Relaxed structures from a DFT study of interstitial H in amorphous In-Ga oxide (In:Ga = 1:1)

They can include metastable forms and reference structures, such as a clean host or a free molecule. Learned potentials proposed many of the starting structures, and made any amorphous part.

A periodic cell (Ga36HIn36O108, charge +1), relaxed in r2SCAN:
181
Lattice="13.1988 0 0 0 13.1988 0 0 0 13.1988" pbc="T T T"
Ga 7.36 12.238 0.053
In 12.311 9.682 0.208
In 4.834 9.973 0.22
In 7.063 7.557 0.291
O 0.681 3.766 0.417
Ga 10.439 12.982 0.394
Ga 5.107 4.846 0.498
O 9.073 6.903 0.611
Ga 6.112 1.691 0.665
O 2.074 6.203 0.727
O 2.998 8.977 0.734
O 11.743 11.745 0.867
O 1.494 11.877 0.999
O 11.071 3.445 1.198
In 12.493 5.022 1.248
O 12.997 1.156 1.294
In 9.049 2.957 1.379
O 6.57 9.256 1.385
O 9.659 0.926 1.608
O 4.642 1.038 1.556
O 5.972 6.063 1.584
O 3.975 11.231 1.557
O 3.8 4.114 1.708
Ga 13.154 12.568 1.701
O 10.69 9.279 1.843
O 0.512 9.416 1.798
O 12.008 6.887 1.88
Ga 10.224 7.502 1.903
Ga 2.289 10.314 1.865
O 7 12.372 1.858
O 7.205 2.16 2.084
Ga 12.031 2.332 2.332
Ga 3.947 2.413 2.551
In 2.829 5.912 2.635
O 8.39 4.27 2.936
Ga 13.166 8.009 2.88
In 5.173 12.188 2.88
O 13.01 3.774 3.051
In 8.304 0.272 3.199
Ga 6.904 9.342 3.158
O 2.374 1.84 3.319
Ga 5.891 6.321 3.446
O 1.103 6.746 3.542
O 12.965 12.337 3.49
O 9.812 6.931 3.601
O 4.227 7.112 3.591
In 10.644 10.304 3.64
Ga 6.937 3.2 3.701
O 2.404 10.172 3.728
O 11.392 1.62 3.837
O 9.951 12.27 3.755
Ga 1.304 3.227 3.905
O 7.022 7.66 3.909
O 5.516 10.229 3.944
O 5.121 2.661 3.953
Ga 9.398 5.215 4.101
O 8.542 9.789 4.14
O 2.545 4.545 4.259
O 12.45 9.031 4.258
Ga 11.483 13.04 4.479
O 4.293 13.097 4.465
O 8.013 1.917 4.588
O 6.19 4.868 4.591
In 3.973 8.981 4.707
In 0.646 10.82 4.659
O 6.983 12.488 4.661
O 10.605 4.279 5.089
In 2.55 0.768 5.21
In 8.715 7.864 5.239
O 0.837 2.295 5.474
In 4.286 3.794 5.518
O 11.665 11.102 5.48
In 11.947 2.667 5.608
In 1.417 6.202 5.565
O 8.524 5.842 5.729
O 2.561 7.981 5.826
In 7.742 10.89 5.802
Ga 5.558 12.981 5.832
O 1.397 12.446 5.895
O 11.541 0.562 6.161
O 0.048 4.663 6.334
Ga 7.754 1.867 6.423
Ga 6.915 5.224 6.54
O 10.256 8.357 6.524
In 12.152 9.026 6.465
O 3.268 2.203 6.62
O 4.942 9.489 6.644
O 6.016 1.354 6.678
Ga 9.766 4.373 6.75
O 2.937 5.075 6.734
O 5.538 6.718 6.687
O 0.792 10.054 6.677
O 8.112 3.604 6.829
O 7.679 8.913 6.881
O 0.237 7.388 7.062
O 4.065 12.612 7.061
O 5.526 4.121 7.156
O 6.447 11.726 7.244
In 1.583 3.385 7.298
O 9.202 11.354 7.275
O 11.004 3.081 7.443
Ga 1.912 8.696 7.425
In 11.188 12.129 7.372
Ga 6.043 8.281 7.523
Ga 1.643 11.603 7.483
O 8.727 0.957 7.696
Ga 4.077 6.138 7.718
Ga 4.71 10.976 7.754
O 10.315 5.586 8.022
In 12.39 5.745 7.978
O 2.9 10.37 8.076
In 4.539 1.192 8.231
In 9.435 9.364 8.229
O 11.534 10.173 8.282
O 7.317 5.546 8.449
O 2.986 7.476 8.441
Ga 10.204 1.819 8.47
In 7.864 12.41 8.718
O 1.027 4.839 8.849
O 11.293 0.398 8.947
O 1.153 2.164 9.039
Ga 5.873 4.198 8.984
O 0.708 12.155 8.971
Ga 8.901 6.13 9.089
O 4.516 2.884 9.386
O 4.58 5.504 9.403
O 5.88 8.075 9.353
O 1.124 9.042 9.383
O 3.288 0.152 9.601
O 9.364 7.807 9.619
O 6.24 0.369 9.679
O 8.249 10.487 9.726
O 4.975 10.692 9.652
Ga 1.5 0.494 9.768
O 12.508 6.821 9.829
In 1.486 6.879 9.752
In 12.788 10.412 9.976
O 9.611 2.546 10.066
In 2.998 9.739 10.168
Ga 0.901 3.65 10.264
O 6.842 3.474 10.425
O 8.89 13.072 10.471
In 6.604 9.532 10.65
Ga 10.735 0.017 10.656
In 7.762 1.592 10.778
O 11.158 11.442 10.815
O 9.097 5.439 10.854
In 4.783 12.497 10.891
O 12.482 3.139 11.042
In 4.838 6.803 10.955
O 2.877 7.805 11.23
In 4.235 2.934 11.392
O 1.081 5.497 11.376
In 10.55 3.803 11.47
In 9.499 10.403 11.516
O 1.043 0.285 11.591
O 2.131 3.066 11.586
Ga 12.693 6.514 11.63
Ga 7.597 4.57 11.686
O 3.216 11.163 11.727
In 9.72 7.301 11.779
O 0.448 10.511 11.886
O 8.133 8.789 11.984
O 10.983 8.94 11.956
O 5.435 8.437 12.144
O 4.316 0.945 12.154
O 11.168 0.873 12.238
O 3.913 5.042 12.234
O 6.487 5.921 12.17
O 6.141 11.278 12.205
Ga 1.591 11.854 12.341
O 11.349 5.61 12.454
In 0.067 1.919 12.565
O 8.745 3.431 12.585
O 0.223 7.872 12.611
O 7.169 0.798 12.669
Ga 2.076 4.674 12.76
O 5.781 3.28 12.961
Ga 2.017 7.81 12.959
H 4.044 0.8 13.086
O 9.113 11.762 13.061

A periodic cell (Ga36HIn36O108, charge +1), relaxed in HSE06:
181
Lattice="13.1988 0 0 0 13.1988 0 0 0 13.1988" pbc="T T T"
Ga 7.335 12.256 0.048
In 12.315 9.683 0.203
In 4.856 9.956 0.245
In 7.064 7.546 0.288
O 0.662 3.773 0.392
Ga 10.417 12.97 0.396
Ga 5.089 4.844 0.506
O 9.072 6.922 0.617
Ga 6.106 1.718 0.667
O 2.086 6.209 0.732
O 3.001 8.991 0.71
O 11.725 11.738 0.869
O 1.476 11.864 0.981
O 11.076 3.431 1.231
In 12.477 5.008 1.238
O 12.998 1.146 1.279
In 9.058 2.948 1.393
O 6.577 9.232 1.394
O 4.622 1.081 1.534
O 3.973 11.23 1.543
O 9.616 0.909 1.6
O 5.978 6.053 1.58
O 3.797 4.129 1.728
Ga 13.142 12.557 1.689
O 0.513 9.397 1.78
Ga 2.284 10.31 1.846
O 12.012 6.862 1.891
Ga 10.23 7.492 1.912
O 10.705 9.262 1.874
O 6.968 12.394 1.856
O 7.195 2.195 2.072
Ga 12.075 2.334 2.339
Ga 3.942 2.427 2.568
In 2.821 5.915 2.646
Ga 13.164 8.006 2.879
In 5.156 12.158 2.884
O 13.049 3.772 3.035
O 8.426 4.239 2.968
In 8.291 0.246 3.202
Ga 6.904 9.324 3.17
O 2.384 1.86 3.37
Ga 5.895 6.316 3.442
O 12.958 12.308 3.475
O 1.116 6.764 3.556
O 9.813 6.915 3.606
O 4.232 7.109 3.582
In 10.636 10.296 3.645
Ga 6.942 3.197 3.705
O 2.4 10.165 3.709
O 9.951 12.26 3.728
O 11.429 1.599 3.827
O 7.028 7.65 3.918
O 5.492 10.203 3.913
O 5.117 2.69 3.963
Ga 1.308 3.244 3.952
Ga 9.42 5.201 4.124
O 8.535 9.779 4.157
O 2.551 4.562 4.278
O 12.467 9.042 4.254
Ga 11.482 13.016 4.459
O 4.319 13.103 4.46
O 7.985 1.879 4.581
O 6.208 4.872 4.591
In 0.658 10.819 4.647
In 3.963 8.973 4.697
O 6.993 12.445 4.674
O 10.63 4.261 5.106
In 2.584 0.773 5.226
In 8.724 7.853 5.243
O 0.815 2.322 5.511
In 4.295 3.803 5.536
O 11.643 11.093 5.467
In 11.926 2.612 5.62
In 1.432 6.219 5.574
O 8.547 5.841 5.742
O 2.567 7.99 5.832
In 7.744 10.867 5.825
Ga 5.575 12.97 5.834
O 1.43 12.445 5.872
O 11.525 0.528 6.142
Ga 7.757 1.859 6.421
O 0.081 4.719 6.352
In 12.148 9.046 6.448
Ga 6.933 5.217 6.54
O 10.257 8.376 6.521
O 3.263 2.216 6.625
O 4.953 9.491 6.634
O 6.025 1.338 6.686
O 2.955 5.075 6.747
O 5.546 6.709 6.714
O 0.79 10.069 6.659
O 8.135 3.595 6.795
Ga 9.79 4.358 6.762
O 7.686 8.903 6.885
O 0.235 7.428 7.057
O 4.083 12.616 7.057
O 5.554 4.108 7.158
In 1.578 3.411 7.305
O 9.19 11.34 7.291
O 6.452 11.712 7.255
O 10.994 3.038 7.441
Ga 1.898 8.702 7.425
In 11.157 12.12 7.358
Ga 6.045 8.283 7.521
Ga 1.642 11.606 7.467
O 8.715 0.948 7.701
Ga 4.08 6.144 7.736
Ga 4.708 10.974 7.749
O 10.35 5.561 8.036
In 12.415 5.787 7.977
O 2.898 10.373 8.06
In 4.55 1.2 8.229
In 9.441 9.361 8.235
O 11.54 10.187 8.263
O 7.351 5.532 8.441
O 2.964 7.469 8.438
Ga 10.187 1.8 8.489
In 7.852 12.398 8.727
O 11.267 0.37 8.944
O 1.021 4.85 8.863
O 1.151 2.183 9.037
Ga 5.896 4.204 8.988
O 0.726 12.171 8.957
Ga 8.928 6.127 9.085
O 4.564 2.876 9.404
O 4.609 5.511 9.409
O 5.874 8.088 9.352
O 1.129 9.066 9.385
O 3.292 0.179 9.586
O 9.389 7.803 9.611
O 6.232 0.352 9.684
O 8.241 10.477 9.738
O 4.961 10.693 9.651
Ga 1.507 0.513 9.757
O 12.53 6.841 9.83
In 1.489 6.897 9.767
In 12.794 10.447 9.948
O 9.61 2.535 10.083
In 2.998 9.747 10.155
Ga 0.886 3.657 10.267
O 6.884 3.479 10.418
O 8.871 13.081 10.457
In 6.59 9.535 10.649
Ga 10.713 13.183 10.654
In 7.738 1.582 10.765
O 11.118 11.405 10.78
O 9.104 5.448 10.854
In 4.758 12.501 10.887
In 4.847 6.807 10.96
O 12.471 3.147 11.055
O 2.888 7.815 11.222
In 4.216 2.938 11.391
O 1.079 5.519 11.379
In 10.54 3.817 11.456
In 9.485 10.381 11.532
O 1.038 0.305 11.577
O 2.129 3.092 11.574
Ga 12.693 6.53 11.63
Ga 7.604 4.572 11.694
O 3.173 11.185 11.679
In 9.706 7.298 11.787
O 0.396 10.55 11.871
O 8.118 8.774 11.97
O 10.95 8.928 12.013
O 4.283 0.951 12.138
O 5.437 8.44 12.146
O 11.165 0.829 12.232
O 3.908 5.049 12.241
O 6.496 5.93 12.159
O 6.113 11.283 12.216
Ga 1.568 11.866 12.322
O 11.354 5.614 12.442
In 0.046 1.914 12.557
O 8.769 3.476 12.615
O 0.235 7.888 12.597
O 7.143 0.813 12.662
Ga 2.065 4.687 12.755
O 5.763 3.291 12.944
Ga 2.026 7.806 12.953
O 9.082 11.765 13.043
H 4.059 0.823 13.083

A periodic cell (Ga36HIn36O108, charge -1), relaxed in r2SCAN:
181
Lattice="13.1988 0 0 0 13.1988 0 0 0 13.1988" pbc="T T T"
O 6.33 3.503 0.129
Ga 7.467 12.248 0.102
In 12.37 9.633 0.197
In 7.003 7.56 0.272
In 4.852 10.052 0.257
Ga 10.548 12.899 0.3
Ga 6.016 1.648 0.501
O 0.707 3.841 0.471
Ga 5.067 4.775 0.52
O 9.011 6.905 0.621
O 2.965 9.117 0.649
O 2.453 6.19 0.678
O 11.835 11.679 0.83
O 11.025 3.317 0.907
O 1.549 11.893 1.032
In 8.93 2.762 1.088
O 12.958 1.129 1.283
In 12.343 4.898 1.286
O 6.543 9.237 1.399
O 9.917 0.904 1.563
O 3.753 3.948 1.644
O 5.805 6.146 1.584
O 4.064 11.17 1.746
Ga 13.191 12.557 1.714
O 4.799 0.958 1.754
O 0.517 9.424 1.834
O 10.722 9.175 1.875
Ga 2.312 10.339 1.926
O 7.154 12.199 1.907
O 11.953 6.777 1.985
Ga 10.167 7.418 1.953
O 7.276 1.862 2.094
Ga 11.671 2.126 2.189
Ga 3.992 2.351 2.599
O 8.547 4.074 2.641
In 2.888 5.746 2.679
Ga 13.153 7.99 2.867
In 5.289 12.305 2.91
O 12.734 3.566 3.003
In 8.413 0.285 3.174
H 4.171 8.176 3.189
Ga 6.878 9.331 3.16
O 2.377 1.776 3.31
Ga 6.013 6.16 3.458
O 1.208 6.806 3.465
O 12.974 12.377 3.502
Ga 7.071 3.097 3.557
O 9.555 6.814 3.579
In 10.628 10.221 3.657
O 9.985 12.194 3.662
O 11.178 1.556 3.815
Ga 1.102 3.064 3.765
O 2.372 10.343 3.787
O 5.199 2.863 3.93
O 6.863 7.68 3.99
Ga 9.042 5.098 4.088
O 4.378 5.777 4.125
O 8.552 9.729 4.125
O 5.771 10.402 4.149
O 2.198 4.429 4.222
O 12.45 8.979 4.285
O 7.015 4.867 4.442
Ga 11.452 13.007 4.459
O 8.104 1.954 4.622
O 4.306 13.053 4.608
In 3.97 9.107 4.684
In 0.609 10.858 4.723
O 7.093 12.645 4.671
O 10.377 4.285 5.065
In 2.497 0.783 5.207
In 8.682 7.855 5.247
O 0.674 2.251 5.416
In 4.146 3.984 5.384
In 11.792 2.707 5.466
In 1.36 6.238 5.509
O 11.645 11.078 5.461
In 7.52 10.834 5.7
O 2.546 8.027 5.791
Ga 5.681 13.108 5.791
O 1.332 12.496 5.922
O 11.445 0.545 6.127
O 8.599 5.975 6.073
O 13.147 4.729 6.298
Ga 7.764 1.94 6.424
O 3.204 2.277 6.522
O 10.25 8.402 6.504
In 12.16 9.059 6.5
Ga 6.954 5.264 6.612
O 4.909 9.582 6.643
O 5.995 1.436 6.713
O 2.825 5.123 6.694
O 5.536 6.771 6.688
O 0.806 10.116 6.741
Ga 9.746 4.446 6.805
O 7.62 8.953 6.865
O 8.095 3.633 6.983
O 5.454 4.251 7.047
O 0.217 7.418 7.064
In 1.466 3.397 7.191
O 9.06 11.334 7.195
O 6.284 11.861 7.165
In 11.046 12.118 7.302
O 11.005 3.083 7.362
Ga 1.924 8.722 7.414
O 3.7 12.627 7.37
Ga 5.984 8.335 7.503
Ga 1.844 11.723 7.501
O 8.743 0.931 7.614
Ga 4.048 6.13 7.646
Ga 4.662 11.032 7.822
In 12.374 5.789 7.997
In 4.457 1.258 8.189
O 10.328 5.482 8.236
In 9.372 9.369 8.189
O 2.915 10.293 8.151
O 11.488 10.225 8.277
Ga 10.223 1.805 8.376
O 2.958 7.461 8.398
O 7.227 5.568 8.548
In 7.829 12.452 8.666
O 0.985 4.835 8.818
O 11.301 0.37 8.882
O 1.09 2.162 8.979
Ga 5.817 4.245 8.966
O 0.93 12.162 9.065
O 4.385 3.026 9.176
Ga 8.838 6.123 9.16
O 5.864 8.212 9.341
O 4.536 5.574 9.373
O 1.114 9.04 9.433
O 6.265 0.423 9.632
O 9.341 7.82 9.607
O 8.245 10.527 9.701
O 4.981 10.847 9.707
Ga 1.505 0.569 9.848
In 1.52 6.874 9.753
O 9.604 2.573 9.925
O 12.556 6.829 9.871
In 12.838 10.475 9.925
O 3.353 0.612 9.959
Ga 0.821 3.642 10.207
In 2.945 9.821 10.255
O 8.9 13.093 10.406
O 6.673 3.438 10.461
Ga 10.738 0.003 10.588
In 6.591 9.655 10.677
In 7.802 1.634 10.785
In 4.911 6.917 10.847
O 11.194 11.433 10.807
O 8.953 5.458 10.932
O 12.425 3.194 11.034
In 4.857 12.665 11.011
In 3.998 2.699 11.146
O 2.92 7.817 11.221
In 10.493 3.887 11.32
O 1.145 5.496 11.389
In 9.544 10.354 11.467
O 0.983 0.296 11.642
O 1.948 2.965 11.556
Ga 12.741 6.496 11.669
Ga 7.391 4.465 11.824
In 9.701 7.279 11.811
O 3.249 11.299 11.751
O 0.519 10.489 11.864
O 8.127 8.813 11.973
O 11.009 8.898 11.976
O 6.399 5.994 12.122
O 5.418 8.542 12.123
O 11.208 0.828 12.163
O 4.843 1.216 12.242
O 3.954 4.65 12.19
O 8.758 3.282 12.333
O 6.179 11.359 12.257
O 11.314 5.653 12.412
Ga 1.586 11.886 12.374
In 0.018 1.987 12.583
O 0.289 7.79 12.735
O 7.441 0.831 12.773
Ga 2.132 4.62 12.763
Ga 2.113 7.784 12.98
O 9.195 11.711 13.019

A periodic cell (Ga36HIn36O108, charge -1), relaxed in HSE06:
181
Lattice="13.1988 0 0 0 13.1988 0 0 0 13.1988" pbc="T T T"
O 6.306 3.501 0.119
Ga 7.45 12.258 0.086
In 12.381 9.632 0.186
In 7.007 7.545 0.269
In 4.876 10.028 0.281
Ga 10.531 12.893 0.302
O 0.688 3.841 0.44
Ga 6.001 1.653 0.498
Ga 5.042 4.755 0.541
O 9.012 6.918 0.628
O 2.979 9.114 0.639
O 2.451 6.185 0.688
O 11.816 11.668 0.823
O 11.028 3.315 0.937
O 1.532 11.878 1.008
In 8.944 2.761 1.118
O 12.955 1.112 1.253
In 12.348 4.891 1.283
O 6.542 9.206 1.411
O 9.887 0.891 1.556
O 5.814 6.128 1.577
O 3.747 3.95 1.684
O 4.059 11.174 1.723
Ga 13.178 12.541 1.695
O 4.79 0.977 1.763
O 0.521 9.404 1.814
O 10.734 9.155 1.905
Ga 2.309 10.335 1.906
O 7.123 12.218 1.89
O 11.963 6.76 1.987
Ga 10.176 7.404 1.963
O 7.273 1.871 2.093
Ga 11.724 2.137 2.191
Ga 3.989 2.355 2.631
O 8.558 4.057 2.67
In 2.871 5.736 2.692
Ga 13.153 7.99 2.868
In 5.268 12.302 2.895
O 12.777 3.562 2.979
In 8.395 0.271 3.16
H 4.21 8.195 3.21
Ga 6.867 9.313 3.175
O 2.38 1.791 3.369
Ga 6.017 6.151 3.454
O 1.215 6.817 3.481
O 12.958 12.341 3.479
Ga 7.072 3.09 3.569
O 9.57 6.795 3.587
O 9.972 12.181 3.634
In 10.617 10.216 3.656
O 11.222 1.53 3.793
Ga 1.101 3.077 3.825
O 2.367 10.337 3.767
O 5.196 2.872 3.952
O 6.881 7.662 3.987
Ga 9.055 5.085 4.111
O 4.377 5.78 4.11
O 8.548 9.716 4.135
O 5.77 10.407 4.14
O 2.201 4.442 4.25
O 12.466 8.997 4.28
O 7.011 4.86 4.442
Ga 11.441 12.974 4.433
O 8.088 1.93 4.625
O 4.334 13.058 4.605
In 3.957 9.121 4.69
In 0.618 10.863 4.71
O 7.123 12.623 4.683
O 10.393 4.246 5.074
In 2.541 0.788 5.235
In 8.694 7.845 5.245
In 4.157 4.008 5.397
O 11.627 11.079 5.446
O 0.639 2.286 5.463
In 11.75 2.625 5.492
In 1.375 6.263 5.524
In 7.529 10.822 5.705
O 2.546 8.046 5.802
Ga 5.711 13.097 5.785
O 1.363 12.501 5.891
O 8.614 5.958 6.048
O 11.413 0.515 6.1
O 13.18 4.801 6.324
Ga 7.763 1.939 6.429
O 3.194 2.299 6.533
O 10.249 8.425 6.495
In 12.155 9.083 6.482
Ga 6.971 5.256 6.617
O 4.913 9.587 6.642
O 5.999 1.419 6.719
O 2.843 5.136 6.705
O 5.543 6.766 6.714
O 0.805 10.139 6.724
Ga 9.77 4.434 6.809
O 7.626 8.948 6.858
O 8.114 3.63 6.972
O 5.475 4.245 7.053
O 0.217 7.47 7.072
In 1.455 3.431 7.192
O 9.049 11.329 7.21
O 6.288 11.851 7.162
In 11.02 12.113 7.294
O 10.993 3.053 7.375
Ga 1.904 8.732 7.42
O 3.703 12.64 7.367
Ga 5.99 8.343 7.496
Ga 1.84 11.729 7.483
O 8.726 0.932 7.63
Ga 4.053 6.142 7.666
Ga 4.658 11.04 7.815
In 12.396 5.837 8.002
O 2.91 10.305 8.136
In 4.462 1.27 8.185
O 10.355 5.494 8.215
In 9.374 9.369 8.189
O 11.494 10.237 8.256
Ga 10.198 1.798 8.408
O 2.943 7.462 8.402
O 7.261 5.564 8.54
In 7.818 12.445 8.672
O 0.978 4.846 8.833
O 11.271 0.352 8.877
O 1.077 2.174 8.965
Ga 5.839 4.252 8.973
O 0.923 12.182 9.037
O 4.432 3.014 9.206
Ga 8.868 6.124 9.159
O 5.874 8.232 9.337
O 4.564 5.584 9.381
O 1.124 9.065 9.437
O 6.257 0.405 9.64
O 9.361 7.823 9.596
O 8.242 10.523 9.711
O 4.972 10.845 9.701
Ga 1.501 0.581 9.827
In 1.529 6.892 9.772
O 3.347 0.626 9.942
O 12.58 6.85 9.877
In 12.842 10.499 9.898
O 9.598 2.567 9.958
Ga 0.796 3.638 10.197
In 2.957 9.826 10.234
O 8.884 13.103 10.392
O 6.724 3.446 10.451
Ga 10.717 13.171 10.584
In 6.59 9.668 10.679
In 7.785 1.627 10.78
In 4.941 6.944 10.829
O 11.162 11.399 10.767
O 8.976 5.466 10.928
O 12.407 3.2 11.043
In 4.836 12.666 11.004
In 3.963 2.68 11.149
O 2.943 7.827 11.215
In 10.481 3.892 11.337
O 1.151 5.519 11.392
O 1.925 2.968 11.535
In 9.539 10.331 11.48
O 0.98 0.307 11.62
Ga 12.745 6.507 11.672
O 3.211 11.315 11.7
Ga 7.384 4.461 11.84
In 9.696 7.272 11.823
O 0.469 10.521 11.849
O 8.121 8.799 11.963
O 10.986 8.884 12.021
O 6.407 6.003 12.102
O 5.432 8.55 12.121
O 11.207 0.79 12.152
O 4.821 1.208 12.237
O 3.936 4.604 12.219
O 6.155 11.356 12.26
Ga 1.566 11.891 12.35
O 8.765 3.322 12.381
O 11.325 5.657 12.409
In 0.012 1.979 12.564
O 0.309 7.805 12.715
O 7.413 0.836 12.756
Ga 2.116 4.623 12.754
Ga 2.13 7.775 12.977
O 9.173 11.716 12.996

A periodic cell (Ga36HIn36O108, charge +1), relaxed in r2SCAN:
181
Lattice="13.1988 0 0 0 13.1988 0 0 0 13.1988" pbc="T T T"
O 6.278 3.524 0.019
Ga 7.436 12.257 0.099
In 12.348 9.661 0.202
In 4.86 10.054 0.244
In 7.017 7.567 0.256
Ga 6.057 1.719 0.444
O 0.654 3.818 0.44
Ga 10.475 12.964 0.379
Ga 5.082 4.834 0.46
O 2.33 6.197 0.642
O 9.028 6.914 0.625
O 3.014 9.061 0.704
O 11.791 11.73 0.845
O 1.524 11.922 1.026
H 4.008 0.599 1.071
O 10.953 3.458 1.236
O 12.944 1.172 1.293
In 8.912 2.866 1.277
In 12.387 4.992 1.259
O 6.566 9.261 1.381
O 5.851 6.15 1.531
O 9.724 0.911 1.62
O 4.023 11.299 1.631
O 4.646 1.028 1.665
Ga 13.16 12.588 1.713
O 3.87 4.095 1.756
O 0.534 9.433 1.809
O 12.008 6.897 1.851
Ga 10.21 7.49 1.901
O 10.701 9.263 1.857
Ga 2.312 10.348 1.885
O 7.047 12.262 1.897
O 7.12 1.981 2.081
Ga 11.89 2.298 2.318
Ga 3.915 2.474 2.635
In 2.852 5.905 2.623
O 8.313 4.194 2.877
Ga 13.17 8.008 2.864
O 12.921 3.731 3.048
Ga 6.969 9.241 3.135
In 5.298 12.016 3.057
In 8.305 0.259 3.18
O 2.332 1.808 3.273
Ga 5.883 6.279 3.404
O 1.109 6.726 3.501
O 12.962 12.316 3.496
O 9.831 6.844 3.583
O 4.228 7.079 3.641
In 10.653 10.289 3.644
Ga 6.897 3.109 3.655
O 2.44 10.161 3.741
O 9.933 12.245 3.773
O 11.347 1.582 3.852
Ga 1.244 3.211 3.854
O 7.09 7.558 3.851
O 5.098 2.54 4.018
Ga 9.336 5.132 4.045
O 5.61 10.095 4.024
O 8.566 9.73 4.139
O 2.529 4.491 4.204
O 12.482 9.015 4.264
O 6.137 4.806 4.539
Ga 11.475 13.015 4.483
O 7.998 1.884 4.589
O 4.246 12.945 4.568
In 3.977 8.93 4.74
In 0.67 10.805 4.672
O 6.929 12.456 4.659
O 10.541 4.229 5.068
In 2.521 0.78 5.177
In 8.767 7.804 5.226
O 0.814 2.296 5.443
In 4.272 3.788 5.515
In 1.384 6.208 5.547
O 11.658 11.07 5.478
In 11.924 2.661 5.579
O 8.495 5.789 5.698
O 2.523 7.982 5.827
In 7.678 10.822 5.776
O 1.405 12.445 5.88
Ga 5.526 12.95 5.902
O 11.555 0.536 6.163
O 0.017 4.682 6.305
Ga 7.75 1.846 6.416
Ga 6.896 5.208 6.525
O 10.284 8.311 6.535
In 12.168 9.045 6.471
O 3.246 2.187 6.596
O 5.517 6.724 6.65
O 6.004 1.33 6.696
Ga 9.739 4.352 6.747
O 2.907 5.066 6.69
O 4.945 9.502 6.665
O 0.822 10.083 6.707
O 7.687 8.872 6.843
O 8.084 3.577 6.858
O 0.221 7.397 7.064
O 5.496 4.155 7.153
O 9.157 11.305 7.238
O 6.398 11.73 7.231
In 1.553 3.382 7.266
In 11.132 12.108 7.342
O 3.946 12.598 7.265
O 11.006 3.067 7.414
Ga 6.049 8.266 7.494
Ga 1.907 8.695 7.45
Ga 1.79 11.643 7.466
O 8.764 0.901 7.627
Ga 4.062 6.109 7.681
Ga 4.717 10.947 7.841
O 10.28 5.547 8.049
In 12.356 5.769 7.966
O 2.927 10.308 8.13
In 9.431 9.332 8.217
In 4.542 1.224 8.25
O 11.531 10.187 8.28
Ga 10.224 1.782 8.426
O 7.285 5.566 8.431
O 2.965 7.434 8.413
In 7.871 12.411 8.698
O 0.986 4.832 8.818
O 11.318 0.365 8.928
O 1.077 2.155 8.991
Ga 5.865 4.23 9.006
O 0.904 12.146 9.016
Ga 8.861 6.111 9.124
O 4.425 2.992 9.249
O 5.923 8.17 9.328
O 4.584 5.558 9.389
O 1.129 9.03 9.409
O 9.376 7.788 9.618
O 6.271 0.394 9.656
O 8.278 10.497 9.713
O 4.97 10.788 9.731
Ga 1.493 0.543 9.813
O 12.523 6.818 9.837
In 1.5 6.861 9.753
O 3.343 0.539 9.926
In 12.829 10.437 9.948
O 9.588 2.563 9.964
Ga 0.779 3.643 10.212
In 2.954 9.815 10.25
O 6.777 3.443 10.441
O 8.918 13.07 10.432
Ga 10.756 13.192 10.64
In 6.613 9.632 10.667
In 7.809 1.607 10.773
In 4.916 6.935 10.835
O 11.203 11.423 10.828
O 8.973 5.443 10.895
O 12.388 3.167 11.026
In 4.849 12.632 11.012
In 3.949 2.677 11.184
O 2.918 7.816 11.212
In 10.477 3.882 11.353
O 1.089 5.481 11.363
In 9.541 10.372 11.511
O 0.966 0.276 11.609
O 1.905 2.945 11.557
Ga 12.706 6.528 11.644
Ga 7.431 4.471 11.831
In 9.697 7.276 11.794
O 3.238 11.28 11.766
O 0.517 10.48 11.87
O 8.132 8.804 11.974
O 11.002 8.898 11.983
O 6.394 5.986 12.104
O 5.422 8.544 12.113
O 11.175 0.854 12.217
O 3.889 4.63 12.213
O 6.177 11.353 12.246
O 4.755 1.169 12.305
O 11.321 5.645 12.425
Ga 1.571 11.883 12.363
O 8.8 3.366 12.489
In 0.003 1.95 12.555
O 7.405 0.83 12.735
Ga 2.064 4.626 12.733
O 0.285 7.841 12.655
Ga 2.093 7.817 12.953
O 9.167 11.728 13.058
